Relaxed structures from a DFT study of the reaction NH3 → NH2* + H* (dissociative adsorption) on Ru(0001), with a quarter layer of O in hcp hollows (2×2)

They can include metastable forms and reference structures, such as a clean host or a free molecule. Learned potentials proposed many of the starting structures, and made any amorphous part.

A slab (H3NO4Ru64), relaxed in r2SCAN+rVV10 with the first 32 atoms held:
72
Lattice="10.788 0 0 -5.394 9.3427 0 0 0 22.5" pbc="T T F"
Ru 0 1.557 6
Ru 2.697 1.557 6
Ru 5.394 1.557 6
Ru 8.091 1.557 6
Ru -1.348 3.893 6
Ru 1.349 3.893 6
Ru 4.046 3.893 6
Ru 6.743 3.893 6
Ru -2.697 6.229 6
Ru 0 6.229 6
Ru 2.697 6.229 6
Ru 5.394 6.229 6
Ru -4.045 8.564 6
Ru -1.348 8.564 6
Ru 1.349 8.564 6
Ru 4.046 8.564 6
Ru 1.349 0.779 8.126
Ru 4.045 0.779 8.126
Ru 6.743 0.779 8.126
Ru 9.44 0.779 8.126
Ru 0 3.114 8.126
Ru 2.697 3.114 8.126
Ru 5.394 3.114 8.126
Ru 8.091 3.114 8.126
Ru -1.348 5.45 8.126
Ru 1.349 5.45 8.126
Ru 4.046 5.45 8.126
Ru 6.743 5.45 8.126
Ru -2.697 7.786 8.126
Ru 0 7.786 8.126
Ru 2.697 7.786 8.126
Ru 5.394 7.786 8.126
Ru -0.005 1.562 10.217
Ru 5.39 1.56 10.216
Ru -2.7 6.23 10.218
Ru 2.69 6.23 10.217
Ru 2.695 1.531 10.277
Ru 8.086 1.53 10.277
Ru -1.325 3.911 10.28
Ru 1.32 3.909 10.28
Ru 4.067 3.908 10.277
Ru 6.717 3.908 10.277
Ru -0.003 6.198 10.28
Ru 5.39 6.203 10.273
Ru -4.025 8.579 10.273
Ru -1.374 8.58 10.277
Ru 1.369 8.582 10.277
Ru 4.02 8.579 10.274
Ru 2.692 3.117 12.275
Ru 8.09 3.116 12.275
Ru -0.002 7.785 12.275
Ru 5.39 7.787 12.313
Ru 1.431 0.745 12.358
Ru 3.964 0.735 12.371
Ru 6.819 0.734 12.371
Ru 9.351 0.744 12.36
Ru -0.003 3.205 12.382
Ru 5.392 3.208 12.371
Ru -1.275 5.407 12.381
Ru 1.268 5.406 12.382
Ru 4.116 5.396 12.358
Ru 6.667 5.395 12.36
Ru -2.687 7.879 12.359
Ru 2.683 7.878 12.359
O -0.003 1.537 13.516
O 5.39 1.56 13.502
O -2.717 6.241 13.516
O 2.712 6.241 13.516
N 5.395 7.786 14.497
H 4.566 7.312 14.85
H 6.219 7.306 14.85
H 5.398 8.74 14.851

A slab (H3NO4Ru64), relaxed in r2SCAN+rVV10 with the first 32 atoms held:
72
Lattice="10.788 0 0 -5.394 9.3427 0 0 0 22.5" pbc="T T F"
Ru 0 1.557 6
Ru 2.697 1.557 6
Ru 5.394 1.557 6
Ru 8.091 1.557 6
Ru -1.348 3.893 6
Ru 1.349 3.893 6
Ru 4.046 3.893 6
Ru 6.743 3.893 6
Ru -2.697 6.229 6
Ru 0 6.229 6
Ru 2.697 6.229 6
Ru 5.394 6.229 6
Ru -4.045 8.564 6
Ru -1.348 8.564 6
Ru 1.349 8.564 6
Ru 4.046 8.564 6
Ru 1.349 0.779 8.126
Ru 4.045 0.779 8.126
Ru 6.743 0.779 8.126
Ru 9.44 0.779 8.126
Ru 0 3.114 8.126
Ru 2.697 3.114 8.126
Ru 5.394 3.114 8.126
Ru 8.091 3.114 8.126
Ru -1.348 5.45 8.126
Ru 1.349 5.45 8.126
Ru 4.046 5.45 8.126
Ru 6.743 5.45 8.126
Ru -2.697 7.786 8.126
Ru 0 7.786 8.126
Ru 2.697 7.786 8.126
Ru 5.394 7.786 8.126
Ru -0.005 1.562 10.217
Ru 5.389 1.56 10.216
Ru -2.7 6.231 10.218
Ru 2.69 6.23 10.217
Ru 2.694 1.531 10.277
Ru 8.086 1.531 10.277
Ru -1.325 3.911 10.28
Ru 1.32 3.909 10.28
Ru 4.066 3.908 10.278
Ru 6.717 3.907 10.277
Ru -0.003 6.199 10.28
Ru 5.39 6.203 10.274
Ru -4.025 8.579 10.273
Ru -1.374 8.579 10.277
Ru 1.369 8.582 10.277
Ru 4.02 8.579 10.273
Ru 2.692 3.117 12.275
Ru 8.09 3.117 12.275
Ru -0.003 7.785 12.275
Ru 5.39 7.787 12.314
Ru 1.43 0.745 12.358
Ru 3.963 0.735 12.371
Ru 6.817 0.736 12.371
Ru 9.351 0.745 12.36
Ru -0.003 3.205 12.381
Ru 5.391 3.208 12.371
Ru -1.276 5.408 12.38
Ru 1.268 5.407 12.381
Ru 4.114 5.397 12.359
Ru 6.666 5.395 12.359
Ru -2.688 7.879 12.36
Ru 2.681 7.879 12.359
O -0.004 1.538 13.516
O 5.389 1.56 13.501
O -2.72 6.242 13.516
O 2.711 6.242 13.516
N 5.392 7.788 14.495
H 4.556 7.33 14.848
H 6.207 7.292 14.847
H 5.414 8.742 14.848

A slab (H3NO4Ru64), relaxed in r2SCAN+rVV10 with the first 32 atoms held:
72
Lattice="10.788 0 0 -5.394 9.3427 0 0 0 22.5" pbc="T T F"
Ru 0 1.557 6
Ru 2.697 1.557 6
Ru 5.394 1.557 6
Ru 8.091 1.557 6
Ru -1.348 3.893 6
Ru 1.348 3.893 6
Ru 4.045 3.893 6
Ru 6.743 3.893 6
Ru -2.697 6.228 6
Ru 0 6.228 6
Ru 2.697 6.228 6
Ru 5.394 6.228 6
Ru -4.045 8.564 6
Ru -1.348 8.564 6
Ru 1.348 8.564 6
Ru 4.045 8.564 6
Ru 1.348 0.779 8.126
Ru 4.045 0.779 8.126
Ru 6.743 0.779 8.126
Ru 9.44 0.779 8.126
Ru 0 3.114 8.126
Ru 2.697 3.114 8.126
Ru 5.394 3.114 8.126
Ru 8.091 3.114 8.126
Ru -1.348 5.45 8.126
Ru 1.348 5.45 8.126
Ru 4.045 5.45 8.126
Ru 6.743 5.45 8.126
Ru -2.697 7.786 8.126
Ru 0 7.786 8.126
Ru 2.697 7.786 8.126
Ru 5.394 7.786 8.126
Ru -0.006 1.559 10.217
Ru 5.391 1.56 10.217
Ru -2.701 6.232 10.216
Ru 2.692 6.233 10.217
Ru 2.694 1.532 10.273
Ru 8.088 1.528 10.28
Ru -1.328 3.91 10.277
Ru 1.322 3.908 10.274
Ru 4.066 3.908 10.273
Ru 6.717 3.908 10.277
Ru -0.005 6.202 10.277
Ru 5.391 6.203 10.277
Ru -4.024 8.579 10.277
Ru -1.375 8.579 10.277
Ru 1.373 8.582 10.28
Ru 4.017 8.581 10.28
Ru 2.693 3.117 12.313
Ru 8.088 3.114 12.275
Ru -0.001 7.789 12.275
Ru 5.389 7.789 12.275
Ru 1.419 0.725 12.358
Ru 3.97 0.725 12.36
Ru 6.816 0.736 12.381
Ru 9.36 0.736 12.381
Ru -0.015 3.208 12.36
Ru 5.403 3.208 12.359
Ru -1.273 5.406 12.371
Ru 1.26 5.417 12.36
Ru 4.128 5.417 12.358
Ru 6.661 5.406 12.371
Ru -2.699 7.879 12.371
Ru 2.694 7.876 12.38
O 0.016 1.57 13.516
O 5.372 1.571 13.515
O -2.7 6.231 13.502
O 2.694 6.209 13.516
N 2.699 3.115 14.497
H 3.523 2.634 14.848
H 1.87 2.642 14.85
H 2.703 4.069 14.851

A slab (H3NO4Ru64), relaxed in r2SCAN+rVV10 with the first 32 atoms held:
72
Lattice="10.788 0 0 -5.394 9.3427 0 0 0 22.5" pbc="T T F"
Ru 0 1.557 6
Ru 2.697 1.557 6
Ru 5.394 1.557 6
Ru 8.091 1.557 6
Ru -1.348 3.893 6
Ru 1.349 3.893 6
Ru 4.046 3.893 6
Ru 6.743 3.893 6
Ru -2.697 6.229 6
Ru 0 6.229 6
Ru 2.697 6.229 6
Ru 5.394 6.229 6
Ru -4.045 8.564 6
Ru -1.348 8.564 6
Ru 1.349 8.564 6
Ru 4.046 8.564 6
Ru 1.349 0.779 8.126
Ru 4.045 0.779 8.126
Ru 6.743 0.779 8.126
Ru 9.44 0.779 8.126
Ru 0 3.114 8.126
Ru 2.697 3.114 8.126
Ru 5.394 3.114 8.126
Ru 8.091 3.114 8.126
Ru -1.348 5.45 8.126
Ru 1.349 5.45 8.126
Ru 4.046 5.45 8.126
Ru 6.743 5.45 8.126
Ru -2.697 7.786 8.126
Ru 0 7.786 8.126
Ru 2.697 7.786 8.126
Ru 5.394 7.786 8.126
Ru -0.008 1.567 10.226
Ru 5.391 1.561 10.225
Ru -2.691 6.226 10.22
Ru 2.695 6.23 10.216
Ru 2.676 1.539 10.264
Ru 8.08 1.531 10.26
Ru -1.324 3.912 10.269
Ru 1.323 3.906 10.272
Ru 4.071 3.913 10.27
Ru 6.713 3.905 10.267
Ru 0.002 6.201 10.267
Ru 5.398 6.203 10.268
Ru -4.009 8.588 10.275
Ru -1.373 8.56 10.257
Ru 1.376 8.581 10.282
Ru 4.024 8.579 10.261
Ru 4.032 0.777 12.302
Ru 2.696 3.123 12.27
Ru 8.088 3.108 12.263
Ru -0.012 7.774 12.295
Ru 5.369 7.781 12.254
Ru 1.424 0.736 12.443
Ru 9.368 0.738 12.352
Ru 6.821 0.754 12.41
Ru -0.007 3.207 12.369
Ru 5.39 3.224 12.369
Ru -1.27 5.411 12.366
Ru 1.266 5.401 12.369
Ru 4.131 5.401 12.364
Ru 6.668 5.411 12.359
Ru -2.688 7.881 12.444
Ru 2.717 7.864 12.404
H 1.263 8.515 13.418
O -0.063 1.601 13.52
O 5.376 1.616 13.525
O -2.694 6.158 13.52
O 2.72 6.18 13.508
N -3.332 8.977 14.09
H 2.764 0.04 14.701
H -4.051 8.552 14.672

A slab (H3NO4Ru64), relaxed in r2SCAN+rVV10 with the first 32 atoms held:
72
Lattice="10.788 0 0 -5.394 9.3427 0 0 0 22.5" pbc="T T F"
Ru 0 1.557 6
Ru 2.697 1.557 6
Ru 5.394 1.557 6
Ru 8.091 1.557 6
Ru -1.348 3.893 6
Ru 1.349 3.893 6
Ru 4.046 3.893 6
Ru 6.743 3.893 6
Ru -2.697 6.229 6
Ru 0 6.229 6
Ru 2.697 6.229 6
Ru 5.394 6.229 6
Ru -4.045 8.564 6
Ru -1.348 8.564 6
Ru 1.349 8.564 6
Ru 4.046 8.564 6
Ru 1.349 0.779 8.126
Ru 4.045 0.779 8.126
Ru 6.743 0.779 8.126
Ru 9.44 0.779 8.126
Ru 0 3.114 8.126
Ru 2.697 3.114 8.126
Ru 5.394 3.114 8.126
Ru 8.091 3.114 8.126
Ru -1.348 5.45 8.126
Ru 1.349 5.45 8.126
Ru 4.046 5.45 8.126
Ru 6.743 5.45 8.126
Ru -2.697 7.786 8.126
Ru 0 7.786 8.126
Ru 2.697 7.786 8.126
Ru 5.394 7.786 8.126
Ru 0 1.553 10.227
Ru 5.389 1.56 10.221
Ru -2.697 6.237 10.221
Ru 2.694 6.232 10.217
Ru 2.675 1.534 10.255
Ru 8.079 1.532 10.271
Ru -1.343 3.917 10.264
Ru 1.325 3.91 10.265
Ru 4.063 3.916 10.27
Ru 6.713 3.905 10.279
Ru 0 6.199 10.269
Ru 5.387 6.207 10.279
Ru -4.036 8.585 10.273
Ru -1.383 8.566 10.253
Ru 1.374 8.58 10.264
Ru 4.022 8.578 10.269
Ru 4.026 0.706 12.315
Ru 2.684 3.085 12.301
Ru 8.082 3.118 12.271
Ru -0.04 3.225 12.34
Ru -0.003 7.787 12.258
Ru 5.392 7.809 12.298
Ru 6.825 0.727 12.366
Ru 9.34 0.738 12.363
Ru 5.389 3.215 12.369
Ru -1.27 5.411 12.364
Ru 1.272 5.407 12.364
Ru 4.121 5.414 12.368
Ru 6.657 5.411 12.367
Ru -2.667 7.868 12.388
Ru 2.701 7.877 12.365
Ru 1.449 0.8 12.583
O 5.401 1.563 13.498
O -0.17 1.652 13.539
O -2.688 6.193 13.503
O 2.693 6.235 13.499
H -4.129 8.569 13.474
N 2.364 2.046 14.057
H 3.159 1.732 14.606
H 1.629 2.354 14.688

A slab (H3NO4Ru64), relaxed in r2SCAN+rVV10 with the first 32 atoms held:
72
Lattice="10.788 0 0 -5.394 9.3427 0 0 0 22.5" pbc="T T F"
Ru 0 1.557 6
Ru 2.697 1.557 6
Ru 5.394 1.557 6
Ru 8.091 1.557 6
Ru -1.348 3.893 6
Ru 1.349 3.893 6
Ru 4.046 3.893 6
Ru 6.743 3.893 6
Ru -2.697 6.229 6
Ru 0 6.229 6
Ru 2.697 6.229 6
Ru 5.394 6.229 6
Ru -4.045 8.564 6
Ru -1.348 8.564 6
Ru 1.349 8.564 6
Ru 4.046 8.564 6
Ru 1.349 0.779 8.126
Ru 4.045 0.779 8.126
Ru 6.743 0.779 8.126
Ru 9.44 0.779 8.126
Ru 0 3.114 8.126
Ru 2.697 3.114 8.126
Ru 5.394 3.114 8.126
Ru 8.091 3.114 8.126
Ru -1.348 5.45 8.126
Ru 1.349 5.45 8.126
Ru 4.046 5.45 8.126
Ru 6.743 5.45 8.126
Ru -2.697 7.786 8.126
Ru 0 7.786 8.126
Ru 2.697 7.786 8.126
Ru 5.394 7.786 8.126
Ru -0.009 1.557 10.224
Ru 5.4 1.554 10.223
Ru -2.701 6.236 10.22
Ru 2.695 6.232 10.213
Ru 2.694 1.511 10.271
Ru 8.089 1.528 10.271
Ru -1.328 3.914 10.267
Ru 1.321 3.906 10.266
Ru 4.066 3.903 10.268
Ru 6.718 3.913 10.269
Ru 0.001 6.201 10.27
Ru 5.393 6.194 10.267
Ru -4.041 8.589 10.278
Ru -1.362 8.585 10.265
Ru 1.368 8.578 10.267
Ru 4.017 8.58 10.26
Ru 2.69 3.13 12.249
Ru 8.088 3.117 12.266
Ru -0.006 7.791 12.27
Ru 5.351 7.763 12.289
Ru 3.981 0.74 12.45
Ru 6.826 0.73 12.365
Ru 9.363 0.741 12.37
Ru -0.006 3.212 12.361
Ru 5.39 3.208 12.36
Ru -1.26 5.402 12.365
Ru 1.269 5.408 12.365
Ru 4.128 5.408 12.364
Ru 6.661 5.401 12.372
Ru -2.678 7.795 12.353
Ru 2.699 7.882 12.363
Ru 1.427 0.774 12.511
H -4.179 8.459 13.352
O -0.109 1.64 13.547
O 5.479 1.6 13.518
O -2.672 6.162 13.524
O 2.696 6.233 13.497
N 2.752 0.957 14.109
H 2.832 1.83 14.628
H 2.734 0.197 14.781

A slab (H3NO4Ru64), relaxed in r2SCAN+rVV10 with the first 32 atoms held:
72
Lattice="10.788 0 0 -5.394 9.3427 0 0 0 22.5" pbc="T T F"
Ru 0 1.557 6
Ru 2.697 1.557 6
Ru 5.394 1.557 6
Ru 8.091 1.557 6
Ru -1.348 3.893 6
Ru 1.348 3.893 6
Ru 4.045 3.893 6
Ru 6.743 3.893 6
Ru -2.697 6.228 6
Ru 0 6.228 6
Ru 2.697 6.228 6
Ru 5.394 6.228 6
Ru -4.045 8.564 6
Ru -1.348 8.564 6
Ru 1.348 8.564 6
Ru 4.045 8.564 6
Ru 1.348 0.779 8.126
Ru 4.045 0.779 8.126
Ru 6.743 0.779 8.126
Ru 9.44 0.779 8.126
Ru 0 3.114 8.126
Ru 2.697 3.114 8.126
Ru 5.394 3.114 8.126
Ru 8.091 3.114 8.126
Ru -1.348 5.45 8.126
Ru 1.348 5.45 8.126
Ru 4.045 5.45 8.126
Ru 6.743 5.45 8.126
Ru -2.697 7.786 8.126
Ru 0 7.786 8.126
Ru 2.697 7.786 8.126
Ru 5.394 7.786 8.126
Ru -0.004 1.56 10.222
Ru 5.386 1.554 10.228
Ru -2.704 6.238 10.22
Ru 2.691 6.232 10.218
Ru 2.714 1.534 10.255
Ru 8.098 1.533 10.272
Ru -1.323 3.908 10.279
Ru 1.326 3.917 10.27
Ru 4.064 3.911 10.265
Ru 6.731 3.917 10.264
Ru 0.001 6.207 10.278
Ru 5.388 6.199 10.269
Ru -4.014 8.566 10.253
Ru -1.362 8.585 10.274
Ru 1.37 8.58 10.269
Ru 4.017 8.58 10.265
Ru 1.363 0.706 12.313
Ru 2.703 3.084 12.3
Ru 8.094 3.119 12.271
Ru 5.429 3.227 12.341
Ru -0.003 7.81 12.297
Ru 5.392 7.787 12.258
Ru 6.837 0.741 12.362
Ru 9.353 0.728 12.366
Ru 0 3.217 12.369
Ru -1.268 5.411 12.367
Ru 1.269 5.414 12.37
Ru 4.116 5.409 12.363
Ru 6.66 5.411 12.365
Ru -2.73 7.87 12.391
Ru 2.69 7.878 12.365
Ru 3.943 0.801 12.582
O -0.011 1.563 13.497
O 5.558 1.654 13.54
O -2.71 6.193 13.503
O 2.694 6.236 13.5
H -1.277 8.567 13.474
N 3.025 2.046 14.057
H 2.229 1.732 14.605
H 3.76 2.353 14.688
